Relaxed point defects in SrCuSeF (P4/nmm)

Each is one defect in a periodic cell, named by the atoms that it adds and removes. Nearby atoms may have rearranged, and its site needn't be the most stable one. Unless it was free, the lattice is the bulk crystal's, which may come from another functional.

Cu in place of one Se atom (Cu17F16Se15Sr16, charge -2, atomic moments summing to 0.5 μB), loosely relaxed in r2SCAN:
64
Lattice="-8.1001 -8.1001 0 8.1001 -8.1001 0 0 -8.1001 8.8463" pbc="T T T"
Cu -0.929 -15.253 0.031
Cu 0.97 -13.287 0.046
Cu -1.056 -11.215 0.012
Cu 3.101 -11.161 0.016
Cu -3.068 -9.149 0.038
Cu 5.034 -9.115 0.031
Cu -7.077 -9.037 0.047
Cu -5.137 -7.085 0.016
Cu 5.015 -5.064 0.028
Cu -3.158 -4.987 0.049
Se -0.974 -9.142 1.38
Se -1.028 -13.21 1.526
Se 2.983 -13.18 1.549
Se 7.089 -9.162 1.489
Se -5.079 -9.104 1.528
Se 3.057 -4.989 1.541
Se 3.126 -9.196 1.618
Se -1.164 -4.991 1.747
Sr 1.004 -7.088 2.8
Sr -3.047 -15.209 2.977
Sr 0.986 -15.224 3.022
Sr -7.102 -11.151 3.014
Sr -3.029 -11.122 2.968
Sr 1.005 -11.123 2.964
Sr -3.044 -7.103 2.982
Sr 5.045 -11.129 3.147
F 0.994 -17.234 4.436
F -1.035 -15.211 4.418
F 3.016 -15.208 4.44
F -3.048 -13.167 4.404
F 1.011 -13.177 4.42
F -5.059 -11.141 4.433
F -1.005 -11.11 4.401
F -3.031 -9.112 4.417
F 1.001 -9.079 4.367
F -0.996 -7.11 4.376
F 3.01 -7.09 4.368
F 1.009 -5.102 4.394
F -0.997 -19.208 4.523
F -3.018 -17.175 4.51
F 5.004 -13.206 4.509
F 2.988 -11.168 4.497
Sr -5.066 -13.185 5.823
Sr -1.011 -13.162 5.796
Sr 7.091 -13.186 5.834
Sr -1.003 -9.099 5.838
Sr 3.019 -9.089 5.837
Sr 3.019 -17.218 5.869
Sr 2.973 -13.236 5.95
Sr -0.97 -17.157 6.019
Se -3.06 -19.252 7.341
Se -7.087 -15.197 7.298
Se -3.029 -11.123 7.337
Se 1.019 -10.991 7.347
Se 1.016 -19.402 7.394
Se -3.134 -15.162 7.433
Se 5.18 -15.183 7.385
Cu 0.918 -15.241 7.531
Cu 1.46 -17.28 8.545
Cu 3.019 -15.352 8.538
Cu -0.975 -14.318 8.492
Cu 1.184 -13.167 8.624
Cu -0.978 -11.492 8.752
Cu 3.029 -11.133 8.827

Cu in place of one Sr atom (Cu17F16Se16Sr15, charge -1), loosely relaxed in r2SCAN:
64
Lattice="-8.1001 -8.1001 0 8.1001 -8.1001 0 0 -8.1001 8.8463" pbc="T T T"
Cu -3.001 -13.16 0.05
Cu -5.045 -11.131 0.034
Cu -1.073 -11.124 0.032
Cu 3.098 -11.124 0.033
Cu -3.04 -9.165 0.048
Cu 5.068 -9.163 0.049
Cu 1.013 -9.08 0.043
Cu -4.819 -7.154 0.05
Cu -1.013 -7.111 0.027
Cu 3.031 -7.108 0.021
Cu -3.057 -5.062 0.049
Cu 1.016 -5.066 0.042
Cu -1.037 -3.033 0.034
Cu 1.017 -12.663 0.142
Cu 6.851 -7.159 0.054
Cu 1.012 -1.108 0.104
Cu 1.014 -14.947 0.952
Se -0.976 -13.202 1.508
Se 3.009 -13.206 1.505
Se -5.051 -9.126 1.524
Se -1.009 -9.128 1.521
Se 3.036 -9.125 1.52
Se 7.082 -9.129 1.527
Se -1.023 -5.077 1.511
Se 3.057 -5.079 1.507
Sr -2.99 -15.196 3.034
Sr -3.035 -11.151 3
Sr 5.063 -11.152 3.003
Sr -7.086 -11.094 3.023
Sr -3.084 -7.095 3.037
Sr 1.015 -7.087 3.01
Sr 1.017 -11.183 3.062
F -5.059 -15.193 4.439
F -7.089 -13.163 4.442
F -3.055 -13.148 4.432
F 5.078 -13.147 4.436
F -5.039 -11.165 4.425
F 7.067 -11.169 4.424
F -1.034 -11.126 4.433
F 3.064 -11.126 4.437
F -3.015 -9.141 4.426
F 1.012 -9.116 4.443
F 5.036 -9.142 4.426
F -1.013 -7.092 4.439
F 1.01 -17.367 4.54
F -1.165 -15.18 4.547
F 3.193 -15.175 4.551
F 1.013 -13.006 4.569
Sr -0.992 -17.184 5.8
Sr 3.012 -17.177 5.801
Sr -0.982 -13.191 5.832
Sr 3.004 -13.189 5.839
Sr -5.06 -13.166 5.872
Sr 7.082 -13.165 5.876
Sr -1.019 -9.122 5.876
Sr 3.039 -9.122 5.878
Se 1.012 -19.162 7.307
Se -3.035 -19.253 7.356
Se -7.088 -15.204 7.355
Se -3.009 -15.203 7.352
Se 1.01 -15.183 7.403
Se 5.037 -15.198 7.357
Se -3.041 -11.155 7.355
Se 1.01 -11.13 7.402

One Cu vacancy (Cu31F32Se32Sr32, charge -1), relaxed in r2SCAN:
127
Lattice="8.1001 8.1001 -8.8463 8.1001 -8.1001 -8.8463 -8.1001 8.1001 -8.8463" pbc="T T T"
Se 7.075 7.085 -25.041
F 7.093 5.057 -22.116
F 11.136 5.052 -22.097
F 5.058 7.092 -22.119
F 5.06 11.136 -22.117
Sr 7.08 3.02 -20.676
Sr 11.139 3.036 -20.687
Sr 3.038 7.08 -20.679
Sr 7.094 7.088 -20.706
Sr 3.039 11.147 -20.68
Sr 3.04 3.013 -20.617
Se 5.071 5.079 -19.184
Se 9.111 5.065 -19.18
Se 5.072 9.106 -19.183
Cu 7.115 1.025 -17.703
Cu 11.128 1.022 -17.695
Cu 1.03 3.022 -17.717
Cu 5.049 3.018 -17.704
Cu 9.123 3.024 -17.715
Cu 3.024 5.062 -17.686
Cu 7.073 5.074 -17.667
Cu 0.983 7.085 -17.692
Cu 5.072 7.077 -17.685
Cu 9.083 7.087 -17.69
Cu 3.027 9.125 -17.708
Cu 1.024 11.127 -17.719
Cu 5.066 11.131 -17.703
Se 3.036 -1.031 -16.226
Se 7.104 -1.014 -16.186
Se 11.133 -1.01 -16.201
Se 11.14 3.045 -16.198
Se -1.028 3.05 -16.198
Se 3.037 3.063 -16.228
Se 7.108 3.052 -16.201
Se -1.021 7.1 -16.189
Se 3.031 7.114 -16.215
Se 7.087 7.103 -16.19
Se -1.013 11.136 -16.204
Se 3.039 11.124 -16.209
Sr 1.04 1.015 -14.76
Sr 5.035 1.016 -14.766
Sr 9.109 1.016 -14.7
Sr 13.166 1.015 -14.706
Sr 1.03 5.056 -14.712
Sr 5.041 5.056 -14.714
Sr 9.114 5.074 -14.679
Sr 1.015 9.116 -14.697
Sr 5.057 9.117 -14.704
Sr 1.03 13.172 -14.712
F 7.078 -3.044 -13.27
F 1.014 -1.005 -13.284
F 5.058 -1.003 -13.287
F 9.116 -1.009 -13.27
F -1.003 1.014 -13.287
F 3.039 1.014 -13.281
F 7.074 1.016 -13.288
F 11.138 1.014 -13.263
F 1.015 3.032 -13.283
F 5.059 3.032 -13.284
F 9.115 3.039 -13.268
F -1.007 5.07 -13.269
F 3.036 5.075 -13.252
F 7.078 5.071 -13.27
F -3.048 7.092 -13.258
F 1.015 7.09 -13.274
F 5.058 7.091 -13.277
F -1.002 9.115 -13.288
F 3.038 9.114 -13.268
F 7.072 9.116 -13.29
F -3.046 11.137 -13.257
F 1.014 11.139 -13.271
F 5.058 11.138 -13.274
F 11.138 -3.05 -13.246
Sr 3.038 -1.011 -11.863
Sr 7.076 -1.011 -11.863
Sr -1.004 3.037 -11.859
Sr 3.039 3.036 -11.863
Sr 7.077 3.039 -11.858
Sr 7.09 -5.079 -11.833
Sr -5.06 7.115 -11.77
Sr -1.02 7.106 -11.834
Sr 3.039 7.089 -11.841
Sr 7.09 7.107 -11.833
Se 1.019 1.006 -10.352
Se 9.111 1.007 -10.357
Se 5.055 -3.035 -10.337
Se 9.092 -3.02 -10.339
Se 5.065 1.006 -10.332
Se -3.027 5.046 -10.34
Se 9.095 5.049 -10.334
Se 1.011 5.06 -10.333
Se 5.055 5.058 -10.336
Se -2.999 9.107 -10.307
Se 1.038 9.108 -10.347
Se 5.049 9.107 -10.324
Cu 5.07 -5.07 -8.852
Cu -0.982 1.022 -8.853
Cu 3.027 1.023 -8.855
Cu 7.116 1.018 -8.853
Cu 1.023 3.026 -8.871
Cu 5.068 3.03 -8.854
Cu -7.073 7.124 -8.867
Cu 7.123 -7.082 -8.85
Cu 3.031 -3.029 -8.838
Cu 7.076 -3.027 -8.82
Cu 5.073 -1.023 -8.837
Cu -5.062 5.08 -8.838
Cu -1.027 5.079 -8.82
Cu 3.03 5.071 -8.839
Cu 7.078 5.076 -8.822
Cu -3.035 7.09 -8.838
Cu 0.987 7.093 -8.844
Cu 5.073 7.077 -8.835
Se 3.031 -1.002 -7.359
Se -1.005 3.037 -7.358
Se 3.039 3.038 -7.357
Sr -3.058 5.072 -5.865
Sr 5.059 -3.028 -5.833
Sr 1.018 1.017 -5.823
Sr 5.057 1.016 -5.83
Sr 1.015 5.057 -5.832
Sr 5.059 5.056 -5.835
F 3.037 -3.022 -4.4
F 1.021 -1.009 -4.407
F 3.039 1.015 -4.401
F 1.021 3.039 -4.407
Se 0.99 1.016 -1.485
